Relaxed structures from a DFT study of gaseous Sc(SiH3)3; name: tris(silyl)scandium

They can include metastable forms and fragments. An ion may have rearranged or come apart. Learned potentials proposed many of the starting structures.

The neutral form of Sc(SiH3)3 (9 H, 1 Sc and 3 Si atoms, singlet), relaxed in ωB97X-D3(BJ):
13
pbc="F F F"
Sc 0.014 0.004 0.011
Si -1.536 -1.533 -1.572
H -0.798 -2.66 -2.224
H -2.169 -0.752 -2.682
H -2.671 -2.159 -0.822
Si -1.019 2.256 1.079
H -0.723 3.462 0.241
H -0.483 2.565 2.441
H -2.509 2.211 1.213
Si 2.564 -0.722 0.506
H 3.381 -0.812 -0.746
H 2.654 -2.075 1.142
H 3.296 0.215 1.414

The cation of Sc(SiH3)3 (9 H, 1 Sc and 3 Si atoms, charge +1, doublet), relaxed in ωB97X-D3(BJ):
13
pbc="F F F"
Sc 0.877 0.82 -1.539
Si -1.521 -0.703 -0.751
H -0.543 -0.621 -1.946
H -2.833 -0.605 -1.426
H -1.243 -2.007 -0.127
Si -1.068 1.16 0.579
H -0.136 2.07 -0.263
H -0.327 0.862 1.818
H -2.241 2.04 0.761
Si 2.088 -0.547 0.417
H 3.294 -1.287 -0.052
H 1.15 -1.548 1.007
H 2.503 0.367 1.522

The anion of Sc(SiH3)3 (9 H, 1 Sc and 3 Si atoms, charge -1, doublet), relaxed in ωB97X-D3(BJ):
13
pbc="F F F"
Sc 0.028 0.009 0.023
Si -1.593 -1.58 -1.644
H -0.925 -2.719 -2.382
H -2.293 -0.861 -2.777
H -2.755 -2.293 -0.988
Si -1.08 2.356 1.124
H -0.888 3.634 0.336
H -0.6 2.781 2.493
H -2.58 2.355 1.32
Si 2.69 -0.772 0.536
H 3.552 -1.049 -0.677
H 2.877 -2.049 1.325
H 3.568 0.186 1.311

The neutral form of Sc(SiH3)2 (6 H, 1 Sc and 2 Si atoms, doublet), relaxed in ωB97X-D3(BJ):
9
pbc="F F F"
Sc -0.822 0.51 -0.085
Si 1.325 2.086 -0.864
H 1.328 2.501 -2.304
H 2.632 1.38 -0.676
H 1.487 3.375 -0.116
Si -1.407 -2.035 0.855
H -2.139 -2.091 2.162
H -2.236 -2.882 -0.061
H -0.167 -2.843 1.089

The cation of Sc(SiH3)2 (6 H, 1 Sc and 2 Si atoms, charge +1, triplet), relaxed in ωB97X-D3(BJ):
9
pbc="F F F"
Sc -1.517 0.345 -1.541
Si 0.872 0.833 -0.147
H 0.112 1.478 -1.352
H 2.159 0.439 -0.752
H 0.984 1.961 0.797
Si -0.36 -0.95 0.667
H -0.909 -0.725 2.018
H -1.649 -1.126 -0.2
H 0.307 -2.256 0.51

The anion of Sc(SiH3)2 (6 H, 1 Sc and 2 Si atoms, charge -1, singlet), relaxed in ωB97X-D3(BJ):
9
pbc="F F F"
Sc -0.017 -0.044 0.017
Si -1.947 1.317 1.548
H -2.701 2.447 0.879
H -1.476 2.01 2.81
H -3.1 0.502 2.096
Si 1.946 -1.321 -1.547
H 2.337 -2.731 -1.159
H 3.31 -0.667 -1.624
H 1.649 -1.513 -3.019
